Relaxed structures from a DFT study of C at the (21-31) twin boundary in hcp Ru

They can include metastable forms and reference structures, such as a clean host or a free molecule. Learned potentials proposed many of the starting structures, and made any amorphous part.

A periodic cell (CRu168), relaxed in r2SCAN with the first 24 atoms held:
169
Lattice="8.6692 6.1701 0 -6.474 6.1701 0 0 0 24.8674" pbc="T T T"
Ru -2.416 6.273 0.571
Ru 2.632 6.273 0.571
Ru 7.68 6.273 0.571
Ru -1.919 2.56 0.914
Ru 3.129 2.56 0.914
Ru 1.702 8.73 0.914
Ru -0.534 4.715 1.592
Ru 4.514 4.715 1.592
Ru 3.087 10.885 1.592
Ru 0.551 2.303 1.689
Ru -0.875 8.473 1.689
Ru 4.173 8.473 1.689
Ru -2.361 2.955 23.524
Ru 2.687 2.955 23.524
Ru -3.431 5.287 23.465
Ru 1.617 5.287 23.465
Ru 6.665 5.287 23.465
Ru 1.261 9.125 23.524
Ru 0.234 3.251 24.295
Ru -1.192 9.421 24.295
Ru 3.856 9.421 24.295
Ru -5.105 6.892 24.648
Ru -0.057 6.892 24.648
Ru 4.99 6.892 24.648
Ru -3.015 4.411 2.398
Ru 2.031 4.41 2.394
Ru 0.606 10.58 2.4
Ru -4.116 6.79 2.51
Ru 0.929 6.787 2.5
Ru 5.98 6.791 2.51
Ru -0.159 0.361 3.257
Ru -1.586 6.529 3.257
Ru 3.458 6.528 3.255
Ru -1.241 2.758 3.476
Ru 3.804 2.756 3.472
Ru 2.381 8.927 3.475
Ru 1.278 2.459 4.157
Ru -4.858 4.869 4.248
Ru 0.189 4.869 4.249
Ru -0.143 8.63 4.156
Ru 4.903 8.636 4.157
Ru 5.24 4.864 4.251
Ru -2.336 4.58 4.99
Ru 2.711 4.57 4.999
Ru 1.287 10.747 4.994
Ru -3.404 6.972 5.136
Ru 6.696 6.973 5.13
Ru 1.652 6.978 5.15
Ru 4.186 6.688 5.824
Ru 0.544 0.502 5.851
Ru -0.887 6.678 5.856
Ru -0.533 2.926 6.02
Ru -1.946 9.077 6.005
Ru 3.089 9.099 6.022
Ru 2 2.626 6.733
Ru 0.556 8.808 6.733
Ru 5.619 8.78 6.745
Ru -4.132 5.032 6.88
Ru 0.88 5.03 6.862
Ru 5.974 5.039 6.875
Ru 3.424 4.694 7.528
Ru -1.612 4.753 7.63
Ru 2.008 10.926 7.639
Ru 2.355 7.187 7.68
Ru -2.659 7.143 7.757
Ru 7.461 7.142 7.751
Ru -5.184 6.853 8.473
Ru -0.163 6.86 8.479
Ru 4.966 6.908 8.481
Ru 0.198 3.106 8.604
Ru -1.228 9.271 8.61
Ru 3.822 9.308 8.609
C 3.28 5.995 9.079
Ru -2.3 2.801 9.281
Ru 2.736 2.769 9.301
Ru 1.327 8.967 9.308
Ru -3.442 5.184 9.535
Ru 1.54 5.132 9.553
Ru 6.677 5.17 9.551
Ru -0.953 4.908 10.284
Ru 2.695 11.071 10.285
Ru -0.52 1.116 10.36
Ru -1.965 7.283 10.366
Ru 4.145 4.881 10.487
Ru 3.144 7.334 10.576
Ru -4.475 7.044 11.026
Ru 0.923 3.214 11.093
Ru 0.56 7.055 11.061
Ru 5.689 7.08 11.064
Ru -0.485 9.369 11.093
Ru 4.577 9.395 11.113
Ru -1.635 2.943 11.872
Ru 3.354 2.893 11.902
Ru 1.913 9.121 11.896
Ru -2.802 5.47 12.232
Ru 7.299 5.469 12.234
Ru 2.188 5.424 12.297
Ru -5.485 6.074 13.022
Ru -0.446 6.052 13.031
Ru 4.584 6.056 13.018
Ru 0.492 3.606 13.377
Ru -0.934 9.781 13.353
Ru 4.116 9.797 13.363
Ru -0.895 1.455 14.042
Ru 2.725 7.639 14.031
Ru -1.979 3.871 14.134
Ru -2.313 7.631 14.055
Ru 1.646 10.052 14.146
Ru 3.073 3.861 14.155
Ru 0.165 7.934 14.85
Ru 5.207 7.935 14.846
Ru 1.59 1.759 14.856
Ru -3.784 5.555 14.961
Ru 1.262 5.551 14.963
Ru 6.308 5.555 14.956
Ru -1.265 5.814 15.71
Ru 3.783 5.817 15.702
Ru 2.353 11.987 15.713
Ru -0.184 3.419 15.928
Ru -1.603 9.589 15.926
Ru 3.44 9.591 15.925
Ru -2.703 3.714 16.608
Ru 2.344 3.715 16.612
Ru 0.918 9.887 16.608
Ru -3.038 7.479 16.708
Ru 2.011 7.479 16.703
Ru 7.055 7.48 16.705
Ru 0.911 1.6 17.442
Ru -0.513 7.769 17.44
Ru 4.533 7.77 17.437
Ru -4.496 5.374 17.586
Ru 0.551 5.373 17.59
Ru 5.598 5.374 17.585
Ru -1.972 5.663 18.304
Ru 3.076 5.663 18.303
Ru 1.65 11.835 18.302
Ru -0.895 3.244 18.469
Ru 4.155 3.244 18.469
Ru 2.728 9.413 18.467
Ru -3.425 3.555 19.177
Ru 1.623 3.554 19.18
Ru 0.197 9.725 19.178
Ru -3.767 7.307 19.327
Ru 1.281 7.308 19.326
Ru 6.327 7.307 19.325
Ru 0.18 1.421 20.076
Ru -1.246 7.591 20.075
Ru 3.802 7.591 20.075
Ru -5.239 5.199 20.203
Ru -0.191 5.2 20.203
Ru 4.857 5.199 20.203
Ru -2.706 5.493 20.92
Ru 2.342 5.493 20.919
Ru 7.389 5.493 20.919
Ru -1.619 3.076 21.039
Ru 3.43 3.076 21.039
Ru 2.003 9.246 21.039
Ru 0.88 3.373 21.724
Ru -0.547 9.542 21.723
Ru 4.501 9.542 21.723
Ru -4.459 7.162 21.974
Ru 0.589 7.162 21.974
Ru 5.636 7.162 21.973
Ru -0.502 1.277 22.703
Ru -1.927 7.447 22.703
Ru 3.12 7.447 22.702
Ru -0.889 5.061 22.802
Ru 4.159 5.061 22.802
Ru 2.732 11.231 22.802

A periodic cell (Ru168), relaxed in r2SCAN with the first 24 atoms held:
168
Lattice="8.6692 6.1701 0 -6.474 6.1701 0 0 0 24.8674" pbc="T T T"
Ru -2.416 6.273 0.571
Ru 2.632 6.273 0.571
Ru 7.68 6.273 0.571
Ru -1.919 2.56 0.914
Ru 3.129 2.56 0.914
Ru 1.702 8.73 0.914
Ru -0.534 4.715 1.592
Ru 4.514 4.715 1.592
Ru 3.087 10.885 1.592
Ru 0.551 2.303 1.689
Ru -0.875 8.473 1.689
Ru 4.173 8.473 1.689
Ru -2.361 2.955 23.524
Ru 2.687 2.955 23.524
Ru -3.431 5.287 23.465
Ru 1.617 5.287 23.465
Ru 6.665 5.287 23.465
Ru 1.261 9.125 23.524
Ru 0.234 3.251 24.295
Ru -1.192 9.421 24.295
Ru 3.856 9.421 24.295
Ru -5.105 6.892 24.648
Ru -0.057 6.892 24.648
Ru 4.99 6.892 24.648
Ru -3.016 4.411 2.403
Ru 2.032 4.411 2.403
Ru 0.606 10.581 2.403
Ru -4.115 6.792 2.513
Ru 0.933 6.792 2.513
Ru 5.981 6.792 2.513
Ru -0.159 0.36 3.262
Ru -1.585 6.53 3.262
Ru 3.463 6.53 3.262
Ru -1.243 2.756 3.479
Ru 3.805 2.756 3.479
Ru 2.379 8.926 3.479
Ru 1.277 2.462 4.162
Ru -0.149 8.632 4.162
Ru 4.899 8.632 4.162
Ru -4.861 4.866 4.26
Ru 0.187 4.866 4.26
Ru 5.235 4.866 4.26
Ru -2.337 4.576 4.996
Ru 2.71 4.576 4.996
Ru 1.284 10.746 4.996
Ru -3.403 6.972 5.139
Ru 1.644 6.972 5.139
Ru 6.692 6.973 5.139
Ru 0.545 0.511 5.859
Ru -0.881 6.682 5.859
Ru 4.167 6.681 5.859
Ru -0.53 2.932 6.023
Ru -1.956 9.102 6.023
Ru 3.091 9.102 6.023
Ru 2 2.62 6.736
Ru 0.574 8.79 6.736
Ru 5.621 8.79 6.736
Ru -4.131 5.039 6.883
Ru 0.917 5.039 6.883
Ru 5.964 5.039 6.884
Ru -1.606 4.755 7.634
Ru 3.442 4.755 7.634
Ru 2.016 10.925 7.634
Ru -2.66 7.148 7.762
Ru 2.388 7.148 7.762
Ru 7.435 7.148 7.762
Ru -5.192 6.853 8.48
Ru -0.144 6.852 8.48
Ru 4.904 6.853 8.48
Ru 0.194 3.1 8.6
Ru -1.232 9.27 8.6
Ru 3.815 9.27 8.6
Ru -2.304 2.804 9.284
Ru 2.744 2.804 9.284
Ru 1.317 8.974 9.284
Ru -3.44 5.185 9.534
Ru 1.608 5.184 9.534
Ru 6.656 5.184 9.534
Ru -0.925 4.9 10.264
Ru 4.123 4.899 10.264
Ru 2.697 11.07 10.264
Ru -0.535 1.116 10.361
Ru -1.961 7.285 10.362
Ru 3.087 7.285 10.362
Ru -4.469 7.059 11.031
Ru 0.579 7.059 11.031
Ru 5.627 7.059 11.031
Ru 0.937 3.224 11.091
Ru -0.489 9.394 11.091
Ru 4.559 9.395 11.091
Ru -1.658 2.922 11.861
Ru 3.39 2.922 11.862
Ru 1.964 9.093 11.862
Ru -2.796 5.454 12.216
Ru 2.253 5.454 12.215
Ru 7.3 5.454 12.215
Ru -5.482 6.064 13.006
Ru -0.435 6.065 13.005
Ru 4.614 6.065 13.006
Ru 0.5 3.61 13.351
Ru -0.927 9.78 13.351
Ru 4.122 9.78 13.351
Ru -0.888 1.457 14.027
Ru -2.314 7.627 14.028
Ru 2.733 7.627 14.027
Ru -1.973 3.87 14.123
Ru 3.075 3.869 14.123
Ru 1.649 10.04 14.123
Ru 1.593 1.759 14.838
Ru 0.167 7.929 14.839
Ru 5.215 7.929 14.839
Ru -3.782 5.55 14.948
Ru 1.265 5.55 14.947
Ru 6.313 5.55 14.948
Ru -1.264 5.811 15.697
Ru 3.783 5.811 15.697
Ru 2.357 11.981 15.697
Ru -0.179 3.416 15.914
Ru -1.606 9.586 15.914
Ru 3.442 9.586 15.914
Ru -2.7 3.711 16.596
Ru 2.348 3.711 16.595
Ru 0.922 9.881 16.595
Ru -3.036 7.476 16.695
Ru 2.012 7.476 16.695
Ru 7.06 7.476 16.695
Ru 0.915 1.597 17.43
Ru -0.511 7.767 17.43
Ru 4.536 7.767 17.43
Ru -4.494 5.371 17.575
Ru 0.554 5.37 17.575
Ru 5.601 5.371 17.575
Ru -1.969 5.661 18.294
Ru 3.078 5.661 18.294
Ru 1.652 11.83 18.294
Ru -0.892 3.241 18.459
Ru 4.156 3.241 18.459
Ru 2.73 9.411 18.459
Ru -3.423 3.552 19.17
Ru 1.625 3.552 19.17
Ru 0.199 9.722 19.17
Ru -3.765 7.305 19.318
Ru 1.282 7.305 19.318
Ru 6.33 7.305 19.318
Ru 0.182 1.419 20.069
Ru -1.244 7.589 20.069
Ru 3.804 7.589 20.069
Ru -5.238 5.197 20.197
Ru -0.19 5.197 20.196
Ru 4.858 5.197 20.196
Ru -2.705 5.491 20.914
Ru 2.343 5.491 20.914
Ru 7.39 5.491 20.914
Ru -1.617 3.074 21.034
Ru 3.43 3.074 21.034
Ru 2.004 9.244 21.034
Ru 0.881 3.371 21.719
Ru -0.545 9.541 21.719
Ru 4.502 9.541 21.718
Ru -4.458 7.161 21.97
Ru 0.59 7.161 21.97
Ru 5.638 7.161 21.97
Ru -0.5 1.277 22.698
Ru -1.926 7.446 22.698
Ru 3.121 7.446 22.698
Ru -0.888 5.06 22.797
Ru 4.16 5.06 22.797
Ru 2.733 11.23 22.797

A slab (CRu168, net moment 5.4 μB), relaxed in r2SCAN with the first 24 atoms held:
169
Lattice="8.6692 6.1701 0 -6.474 6.1701 0 0 0 36.56" pbc="T T F"
Ru -3.426 5.297 16.71
Ru 1.621 5.297 16.71
Ru 6.669 5.297 16.71
Ru -2.357 2.965 16.772
Ru 2.691 2.965 16.772
Ru 1.265 9.135 16.772
Ru 0.242 3.263 17.549
Ru -1.184 9.433 17.549
Ru 3.864 9.433 17.549
Ru -5.107 6.9 17.895
Ru -0.059 6.9 17.895
Ru 4.989 6.9 17.895
Ru -2.416 6.271 18.692
Ru 2.632 6.271 18.692
Ru 7.679 6.271 18.692
Ru -1.924 2.556 19.03
Ru 3.123 2.556 19.03
Ru 1.697 8.726 19.03
Ru -0.541 4.71 19.712
Ru 4.506 4.71 19.712
Ru 3.08 10.88 19.712
Ru 0.541 2.297 19.809
Ru -0.885 8.467 19.809
Ru 4.162 8.467 19.809
Ru -5.607 5.982 6.497
Ru -0.559 5.982 6.497
Ru 4.488 5.982 6.497
Ru 0.576 3.576 6.624
Ru -0.851 9.746 6.624
Ru 4.197 9.746 6.624
Ru -1.929 3.941 7.256
Ru 3.119 3.941 7.256
Ru 1.692 10.111 7.256
Ru -0.891 1.531 7.42
Ru -2.317 7.701 7.42
Ru 2.73 7.701 7.42
Ru 1.646 1.752 8.11
Ru 0.22 7.923 8.11
Ru 5.268 7.923 8.11
Ru -3.785 5.565 8.199
Ru 1.263 5.565 8.199
Ru 6.31 5.565 8.199
Ru -1.262 5.819 8.944
Ru 3.785 5.819 8.944
Ru 2.359 11.989 8.944
Ru -0.165 3.411 9.081
Ru -1.591 9.581 9.081
Ru 3.457 9.581 9.081
Ru -2.7 3.725 9.815
Ru 2.348 3.725 9.815
Ru 0.921 9.895 9.815
Ru -3.04 7.487 9.978
Ru 2.008 7.486 9.979
Ru 7.055 7.487 9.979
Ru 0.909 1.616 10.702
Ru -0.517 7.786 10.702
Ru 4.53 7.786 10.702
Ru -4.491 5.386 10.828
Ru 0.557 5.386 10.828
Ru 5.604 5.386 10.828
Ru -1.967 5.671 11.559
Ru 3.081 5.671 11.559
Ru 1.655 11.841 11.559
Ru -0.89 3.261 11.707
Ru 4.158 3.261 11.707
Ru 2.732 9.431 11.707
Ru -3.419 3.568 12.402
Ru 1.629 3.568 12.402
Ru 0.202 9.738 12.402
Ru -3.765 7.316 12.572
Ru 1.283 7.316 12.572
Ru 6.331 7.316 12.572
Ru 0.184 1.429 13.315
Ru -1.242 7.599 13.315
Ru 3.806 7.599 13.315
Ru -5.232 5.205 13.444
Ru -0.184 5.205 13.444
Ru 4.863 5.205 13.444
Ru -2.7 5.504 14.168
Ru 2.348 5.505 14.168
Ru 7.395 5.505 14.168
Ru -1.617 3.084 14.281
Ru 3.431 3.084 14.281
Ru 2.004 9.254 14.281
Ru 0.881 3.383 14.972
Ru -0.545 9.553 14.972
Ru 4.503 9.553 14.972
Ru -4.456 7.173 15.224
Ru 0.591 7.173 15.223
Ru 5.639 7.173 15.223
Ru -0.496 1.285 15.956
Ru -0.884 5.07 16.049
Ru 4.163 5.07 16.049
Ru -1.922 7.455 15.956
Ru 3.125 7.455 15.956
Ru 2.737 11.24 16.049
Ru -3.024 4.407 20.518
Ru 2.024 4.407 20.519
Ru 0.597 10.577 20.518
Ru -4.124 6.786 20.629
Ru 0.923 6.786 20.627
Ru 5.97 6.785 20.626
Ru -0.168 0.355 21.38
Ru -1.595 6.526 21.378
Ru 3.452 6.525 21.377
Ru -1.253 2.749 21.592
Ru 3.795 2.748 21.594
Ru 2.368 8.919 21.593
Ru 1.267 2.455 22.279
Ru -0.16 8.624 22.278
Ru 4.888 8.623 22.279
Ru -4.868 4.861 22.37
Ru 0.179 4.863 22.371
Ru 5.228 4.861 22.37
Ru -2.346 4.567 23.108
Ru 2.704 4.566 23.113
Ru 1.276 10.736 23.111
Ru -3.411 6.968 23.262
Ru 1.636 6.969 23.262
Ru 6.684 6.967 23.26
Ru 0.54 0.504 23.978
Ru -0.89 6.673 23.985
Ru 4.161 6.673 23.979
Ru -0.535 2.925 24.151
Ru -1.962 9.094 24.155
Ru 3.082 9.096 24.152
Ru 1.993 2.621 24.865
Ru 0.562 8.795 24.863
Ru 5.612 8.792 24.86
Ru -4.133 5.029 24.991
Ru 0.91 5.031 24.991
Ru 5.958 5.031 24.99
Ru -1.614 4.739 25.731
Ru 3.437 4.736 25.737
Ru 2.011 10.916 25.727
Ru 2.368 7.145 25.857
Ru 7.417 7.149 25.857
Ru -2.683 7.151 25.881
Ru -5.194 6.833 26.59
Ru -0.146 6.84 26.577
Ru 4.896 6.846 26.575
Ru 0.176 3.084 26.742
Ru 3.803 9.26 26.746
Ru -1.255 9.255 26.762
Ru -2.334 2.77 27.479
Ru 2.707 2.785 27.492
Ru 1.291 8.938 27.474
Ru -3.429 5.169 27.627
Ru 1.626 5.189 27.615
Ru 6.667 5.174 27.617
Ru -0.893 4.913 28.319
Ru -0.556 1.111 28.435
Ru 4.149 4.929 28.36
Ru 3.112 7.288 28.442
Ru 2.72 11.096 28.356
Ru -1.938 7.288 28.459
Ru 0.579 7.06 29.136
Ru 5.606 7.054 29.146
Ru -4.566 7.065 29.154
Ru 0.928 3.343 29.312
Ru 4.565 9.45 29.306
Ru -0.454 9.479 29.295
Ru 2.029 9.095 29.94
Ru -1.594 2.913 29.956
Ru 3.366 2.943 29.997
Ru -2.632 5.301 30.074
Ru 2.346 5.379 30.073
Ru 7.383 5.352 30.068
C -2.915 7.207 30.354

A slab (CRu168, net moment 9.5 μB), relaxed in r2SCAN with the first 24 atoms held:
169
Lattice="8.6692 6.1701 0 -6.474 6.1701 0 0 0 36.56" pbc="T T F"
Ru -3.426 5.297 16.71
Ru 1.621 5.297 16.71
Ru 6.669 5.297 16.71
Ru -2.357 2.965 16.772
Ru 2.691 2.965 16.772
Ru 1.265 9.135 16.772
Ru 0.242 3.263 17.549
Ru -1.184 9.433 17.549
Ru 3.864 9.433 17.549
Ru -5.107 6.9 17.895
Ru -0.059 6.9 17.895
Ru 4.989 6.9 17.895
Ru -2.416 6.271 18.692
Ru 2.632 6.271 18.692
Ru 7.679 6.271 18.692
Ru -1.924 2.556 19.03
Ru 3.123 2.556 19.03
Ru 1.697 8.726 19.03
Ru -0.541 4.71 19.712
Ru 4.506 4.71 19.712
Ru 3.08 10.88 19.712
Ru 0.541 2.297 19.809
Ru -0.885 8.467 19.809
Ru 4.162 8.467 19.809
Ru 4.643 6.049 6.428
Ru -5.603 5.997 6.496
Ru -0.62 5.967 6.475
Ru 0.493 3.517 6.585
Ru -0.809 9.753 6.624
Ru 4.181 9.757 6.624
C 2.79 5.794 6.764
Ru 3.049 3.865 7.245
Ru 1.684 10.136 7.239
Ru -1.957 3.924 7.266
Ru -0.898 1.516 7.43
Ru -2.296 7.679 7.4
Ru 2.705 7.745 7.353
Ru 1.655 1.768 8.089
Ru 0.194 7.932 8.12
Ru 5.278 7.917 8.114
Ru -3.795 5.568 8.206
Ru 1.229 5.564 8.186
Ru 6.346 5.559 8.262
Ru -1.275 5.816 8.947
Ru 3.813 5.814 8.942
Ru 2.361 11.991 8.96
Ru -0.163 3.423 9.073
Ru -1.588 9.576 9.084
Ru 3.467 9.589 9.087
Ru -2.696 3.725 9.821
Ru 2.352 3.723 9.811
Ru 0.923 9.888 9.821
Ru -3.038 7.489 9.976
Ru 2.004 7.488 9.971
Ru 7.061 7.484 9.99
Ru 0.91 1.618 10.697
Ru -0.517 7.787 10.704
Ru 4.526 7.785 10.694
Ru -4.489 5.384 10.829
Ru 0.557 5.385 10.816
Ru 5.602 5.385 10.834
Ru 3.083 5.67 11.541
Ru -1.968 5.672 11.56
Ru 1.655 11.841 11.564
Ru -0.888 3.264 11.71
Ru 4.156 3.261 11.705
Ru 2.735 9.427 11.706
Ru -3.418 3.568 12.406
Ru 1.627 3.569 12.403
Ru 0.203 9.737 12.404
Ru -3.766 7.317 12.569
Ru 1.287 7.314 12.567
Ru 6.327 7.316 12.572
Ru 0.184 1.43 13.315
Ru -1.241 7.601 13.314
Ru 3.805 7.599 13.316
Ru -5.232 5.206 13.447
Ru -0.182 5.207 13.443
Ru 4.859 5.205 13.444
Ru -2.699 5.504 14.167
Ru 2.346 5.504 14.168
Ru 7.394 5.505 14.17
Ru -1.617 3.085 14.283
Ru 3.43 3.085 14.28
Ru 2.004 9.254 14.281
Ru 0.883 3.383 14.97
Ru -0.545 9.552 14.972
Ru 4.503 9.552 14.972
Ru -4.456 7.172 15.223
Ru 0.591 7.173 15.223
Ru 5.639 7.174 15.225
Ru -0.496 1.286 15.955
Ru -0.885 5.07 16.049
Ru 4.163 5.069 16.049
Ru -1.923 7.456 15.955
Ru 3.125 7.454 15.954
Ru 2.737 11.24 16.05
Ru -3.024 4.407 20.518
Ru 2.024 4.407 20.518
Ru 0.597 10.577 20.518
Ru -4.125 6.786 20.627
Ru 0.923 6.786 20.627
Ru 5.97 6.786 20.627
Ru -0.17 0.356 21.377
Ru -1.596 6.525 21.377
Ru 3.452 6.526 21.377
Ru -1.253 2.749 21.593
Ru 3.794 2.749 21.593
Ru 2.368 8.919 21.593
Ru 1.266 2.454 22.278
Ru -0.16 8.624 22.278
Ru 4.887 8.624 22.278
Ru -4.869 4.862 22.37
Ru 0.178 4.862 22.37
Ru 5.226 4.862 22.37
Ru -2.346 4.566 23.111
Ru 2.702 4.566 23.111
Ru 1.276 10.736 23.111
Ru -3.411 6.968 23.261
Ru 1.637 6.968 23.261
Ru 6.685 6.968 23.261
Ru 0.539 0.504 23.982
Ru -0.888 6.674 23.982
Ru 4.16 6.674 23.982
Ru -0.539 2.925 24.152
Ru -1.965 9.095 24.152
Ru 3.083 9.095 24.152
Ru 1.99 2.623 24.859
Ru 0.563 8.793 24.859
Ru 5.611 8.793 24.859
Ru -4.138 5.031 24.991
Ru 0.91 5.031 24.991
Ru 5.958 5.031 24.991
Ru -1.613 4.742 25.731
Ru 3.435 4.742 25.731
Ru 2.008 10.912 25.731
Ru -2.683 7.146 25.862
Ru 2.365 7.146 25.862
Ru 7.413 7.146 25.862
Ru -5.206 6.845 26.582
Ru -0.158 6.845 26.582
Ru 4.89 6.845 26.582
Ru 0.179 3.086 26.747
Ru -1.247 9.256 26.747
Ru 3.801 9.256 26.747
Ru -2.333 2.772 27.479
Ru 2.715 2.772 27.479
Ru 1.288 8.942 27.479
Ru -3.43 5.179 27.615
Ru 1.618 5.179 27.615
Ru 6.666 5.179 27.615
Ru -0.52 1.114 28.449
Ru -0.904 4.925 28.359
Ru 4.144 4.925 28.359
Ru -1.947 7.284 28.449
Ru 3.101 7.284 28.45
Ru 2.718 11.095 28.359
Ru -4.483 7.058 29.141
Ru 0.564 7.058 29.141
Ru 5.612 7.058 29.141
Ru 0.95 3.299 29.302
Ru -0.476 9.469 29.302
Ru 4.572 9.469 29.302
Ru -1.595 2.935 29.937
Ru 3.453 2.935 29.937
Ru 2.026 9.105 29.937
Ru -2.725 5.342 30.063
Ru 2.322 5.341 30.063
Ru 7.37 5.342 30.063

A slab (CRu167, net moment 6.4 μB), relaxed in r2SCAN with the first 24 atoms held:
168
Lattice="8.6692 6.1701 0 -6.474 6.1701 0 0 0 36.56" pbc="T T F"
Ru -3.426 5.297 16.71
Ru 1.621 5.297 16.71
Ru 6.669 5.297 16.71
Ru -2.357 2.965 16.772
Ru 2.691 2.965 16.772
Ru 1.265 9.135 16.772
Ru 0.242 3.263 17.549
Ru -1.184 9.433 17.549
Ru 3.864 9.433 17.549
Ru -5.107 6.9 17.895
Ru -0.059 6.9 17.895
Ru 4.989 6.9 17.895
Ru -2.416 6.271 18.692
Ru 2.632 6.271 18.692
Ru 7.679 6.271 18.692
Ru -1.924 2.556 19.03
Ru 3.123 2.556 19.03
Ru 1.697 8.726 19.03
Ru -0.541 4.71 19.712
Ru 4.506 4.71 19.712
Ru 3.08 10.88 19.712
Ru 0.541 2.297 19.809
Ru -0.885 8.467 19.809
Ru 4.162 8.467 19.809
Ru -5.607 5.982 6.497
Ru -0.559 5.982 6.497
Ru 4.488 5.982 6.497
Ru 0.576 3.576 6.624
Ru -0.851 9.746 6.624
Ru 4.197 9.746 6.624
Ru -1.929 3.941 7.256
Ru 3.119 3.941 7.256
Ru 1.692 10.111 7.256
Ru -0.891 1.531 7.421
Ru -2.317 7.701 7.421
Ru 2.73 7.701 7.421
Ru 1.646 1.753 8.11
Ru 0.22 7.923 8.11
Ru 5.267 7.923 8.11
Ru -3.785 5.565 8.199
Ru 1.263 5.565 8.199
Ru 6.31 5.565 8.199
Ru -1.262 5.819 8.944
Ru 3.785 5.819 8.944
Ru 2.359 11.989 8.944
Ru -0.165 3.411 9.081
Ru -1.591 9.581 9.081
Ru 3.457 9.581 9.081
Ru -2.7 3.725 9.815
Ru 2.347 3.725 9.815
Ru 0.921 9.895 9.815
Ru -3.04 7.487 9.979
Ru 2.008 7.486 9.979
Ru 7.055 7.487 9.979
Ru 0.909 1.616 10.703
Ru -0.517 7.786 10.703
Ru 4.53 7.786 10.703
Ru -4.491 5.386 10.828
Ru 0.556 5.386 10.828
Ru 5.604 5.386 10.828
Ru -1.967 5.671 11.559
Ru 3.081 5.671 11.559
Ru 1.655 11.841 11.559
Ru -0.89 3.261 11.707
Ru 4.158 3.261 11.707
Ru 2.732 9.431 11.707
Ru -3.419 3.569 12.402
Ru 1.629 3.568 12.402
Ru 0.202 9.738 12.402
Ru -3.765 7.316 12.572
Ru 1.283 7.316 12.572
Ru 6.331 7.316 12.572
Ru 0.184 1.429 13.315
Ru -1.242 7.599 13.315
Ru 3.806 7.599 13.315
Ru -5.232 5.206 13.444
Ru -0.184 5.205 13.444
Ru 4.863 5.205 13.444
Ru -2.7 5.505 14.168
Ru 2.348 5.504 14.168
Ru 7.395 5.504 14.168
Ru -1.617 3.084 14.281
Ru 3.431 3.084 14.281
Ru 2.005 9.254 14.281
Ru 0.882 3.382 14.972
Ru -0.545 9.553 14.972
Ru 4.503 9.552 14.972
Ru -4.456 7.173 15.223
Ru 0.592 7.173 15.223
Ru 5.639 7.173 15.223
Ru -0.496 1.285 15.956
Ru -0.884 5.07 16.049
Ru 4.163 5.07 16.049
Ru -1.922 7.455 15.956
Ru 3.125 7.455 15.957
Ru 2.737 11.24 16.049
Ru -3.023 4.407 20.517
Ru 2.024 4.406 20.523
Ru 0.596 10.577 20.517
Ru -4.126 6.785 20.625
Ru 0.924 6.786 20.632
Ru 5.97 6.785 20.626
Ru -0.169 0.355 21.376
Ru -1.595 6.524 21.377
Ru 3.453 6.525 21.378
Ru -1.254 2.749 21.592
Ru 3.794 2.748 21.595
Ru 2.367 8.917 21.594
Ru 1.266 2.455 22.276
Ru -0.159 8.624 22.279
Ru 4.887 8.622 22.277
Ru -4.87 4.859 22.37
Ru 0.181 4.86 22.377
Ru 5.227 4.862 22.369
Ru -2.345 4.564 23.111
Ru 2.702 4.567 23.116
Ru 1.277 10.735 23.109
Ru -3.41 6.969 23.257
Ru 1.639 6.968 23.262
Ru 6.684 6.968 23.261
Ru 0.539 0.504 23.979
Ru -0.884 6.674 23.98
Ru 4.16 6.672 23.984
Ru -0.54 2.925 24.148
Ru 3.084 9.096 24.148
Ru -1.963 9.097 24.153
Ru 1.986 2.628 24.862
Ru 0.567 8.787 24.86
Ru 5.61 8.794 24.86
Ru -4.138 5.029 24.987
Ru 0.92 5.032 25.018
Ru 5.957 5.031 24.99
Ru -1.618 4.741 25.72
Ru 3.444 4.741 25.74
Ru 2.013 10.908 25.725
Ru -2.684 7.142 25.849
Ru 2.368 7.132 25.886
Ru 7.414 7.143 25.858
Ru -5.206 6.845 26.577
Ru 4.895 6.835 26.582
Ru -0.168 6.851 26.592
Ru -1.247 9.256 26.747
Ru 0.177 3.087 26.75
Ru 3.79 9.234 26.76
Ru 2.718 2.744 27.453
Ru -2.332 2.773 27.472
Ru 1.267 8.951 27.475
Ru -3.426 5.172 27.602
Ru 1.599 5.183 27.635
Ru 6.691 5.178 27.607
Ru -0.917 4.922 28.329
Ru -0.511 1.11 28.448
Ru 4.141 4.959 28.384
Ru -1.962 7.261 28.413
Ru 3.105 7.328 28.444
Ru 2.72 11.095 28.354
Ru -4.467 7.026 29.142
Ru 0.524 7.097 29.144
Ru 5.614 7.073 29.122
Ru 0.853 3.241 29.333
Ru -0.455 9.501 29.313
Ru 4.574 9.475 29.301
C 2.492 4.403 29.386
Ru -1.625 2.919 29.949
Ru 3.521 2.868 29.937
Ru 2.021 9.12 29.93
Ru -2.705 5.352 30.06
Ru 7.368 5.372 30.06
